Relaxed structures: Zr2ZnC

Films of Zr2ZnC with (001) faces were cut to different thicknesses. Each has the bulk's composition, and bare surfaces. Indices refer to the conventional cell of the ordered crystal (Cmcm). The in-plane lattice was held at the bulk's, and all atoms relaxed.

Zr2ZnC (Cmcm), relaxed in r2SCAN (VASP):
{"group": "Cmcm", "cell": {"a": 3.312, "b": 17.28, "c": 4.575}, "sites": [["C", "4c", 0, 0.3041, 0.25], ["Zn", "4c", 0, 0.4595, 0.75], ["Zr", "4c", 0, 0.1056, 0.75], ["Zr", "4c", 0, 0.2901, 0.75]]}

Zr2ZnC (Cmcm), relaxed in PBEsol (VASP):
{"group": "Cmcm", "cell": {"a": 3.281, "b": 17.098, "c": 4.545}, "sites": [["C", "4c", 0, 0.3043, 0.25], ["Zn", "4c", 0, 0.4591, 0.75], ["Zr", "4c", 0, 0.105, 0.75], ["Zr", "4c", 0, 0.2901, 0.75]]}

The (001) surface of Zr2ZnC (Cmcm), 4.5 Å film, relaxed in r2SCAN (VASP):
8
Lattice="8.797 0.0022 0 -0.6244 3.253 0 0 0 15.2699" pbc="T T F"
Zn 7.837 1.504 6.33
Zr 4.806 0.923 6.456
C 2.977 2.258 6.556
Zr 1.799 0.345 6.955
Zr 6.373 2.91 8.315
C 5.195 0.997 8.714
Zr 3.367 2.333 8.814
Zn 0.336 1.751 8.94

The (001) surface of Zr2ZnC (Cmcm), 4.5 Å film, relaxed in PBEsol (VASP):
8
Lattice="8.7052 0.0007 0 -0.6185 3.2219 0 0 0 15.2699" pbc="T T F"
Zn 7.746 1.487 6.29
Zr 4.742 0.91 6.453
C 2.931 2.233 6.58
Zr 1.758 0.338 6.984
Zr 6.328 2.885 8.286
C 5.155 0.99 8.69
Zr 3.345 2.312 8.817
Zn 0.341 1.736 8.979

The (001) surface of Zr2ZnC (Cmcm), 6.8 Å film, relaxed in r2SCAN (VASP):
12
Lattice="8.797 0.0022 0 -0.6244 3.253 0 0 0 17.5399" pbc="T T F"
C 3.033 2.269 6.429
Zr 4.881 0.937 6.507
Zn 7.816 1.5 6.535
Zr 1.828 0.351 6.72
C 5.129 0.985 8.77
Zn 0.356 1.755 8.77
Zr 3.258 2.312 8.77
Zr 6.34 2.903 8.77
Zr 1.828 0.351 10.82
Zr 4.881 0.937 11.033
Zn 7.816 1.5 11.005
C 3.033 2.269 11.11

The (001) surface of Zr2ZnC (Cmcm), 6.8 Å film, relaxed in PBEsol (VASP):
12
Lattice="8.7052 0.0007 0 -0.6185 3.2219 0 0 0 17.5399" pbc="T T F"
C 2.999 2.246 6.447
Zr 4.834 0.928 6.522
Zn 7.728 1.483 6.551
Zr 1.801 0.346 6.734
C 5.078 0.975 8.77
Zn 0.361 1.74 8.77
Zr 3.221 2.289 8.77
Zr 6.287 2.877 8.77
Zr 1.801 0.346 10.806
Zr 4.834 0.928 11.017
Zn 7.728 1.483 10.989
C 2.999 2.246 11.093

The (001) surface of Zr2ZnC (Cmcm), 9.1 Å film, relaxed in r2SCAN (VASP):
16
Lattice="8.797 0.0022 0 -0.6244 3.253 0 0 0 19.8098" pbc="T T F"
C 3.048 2.271 6.428
Zr 4.862 0.933 6.477
Zn 7.845 1.506 6.541
Zr 1.816 0.349 6.75
C 5.154 0.989 8.707
Zn 0.372 1.758 8.828
Zr 3.247 2.31 8.776
Zr 6.363 2.908 8.787
Zr 1.81 0.347 11.023
Zr 4.925 0.945 11.033
Zn 7.801 1.497 10.982
C 3.019 2.266 11.102
Zr 6.357 2.907 13.06
Zn 0.328 1.749 13.269
Zr 3.31 2.322 13.333
C 5.125 0.984 13.382

The (001) surface of Zr2ZnC (Cmcm), 9.1 Å film, relaxed in PBEsol (VASP):
16
Lattice="8.7052 0.0007 0 -0.6185 3.2219 0 0 0 19.8098" pbc="T T F"
Zr 4.811 0.923 6.496
C 3 2.246 6.454
Zn 7.739 1.486 6.575
Zr 1.784 0.342 6.767
C 5.094 0.978 8.716
Zn 0.374 1.742 8.841
Zr 3.21 2.287 8.785
Zr 6.304 2.88 8.791
Zr 1.783 0.342 11.019
Zr 4.876 0.936 11.025
Zn 7.713 1.481 10.969
C 2.992 2.245 11.094
Zr 6.303 2.88 13.043
Zn 0.348 1.737 13.235
Zr 3.276 2.299 13.314
C 5.086 0.976 13.355
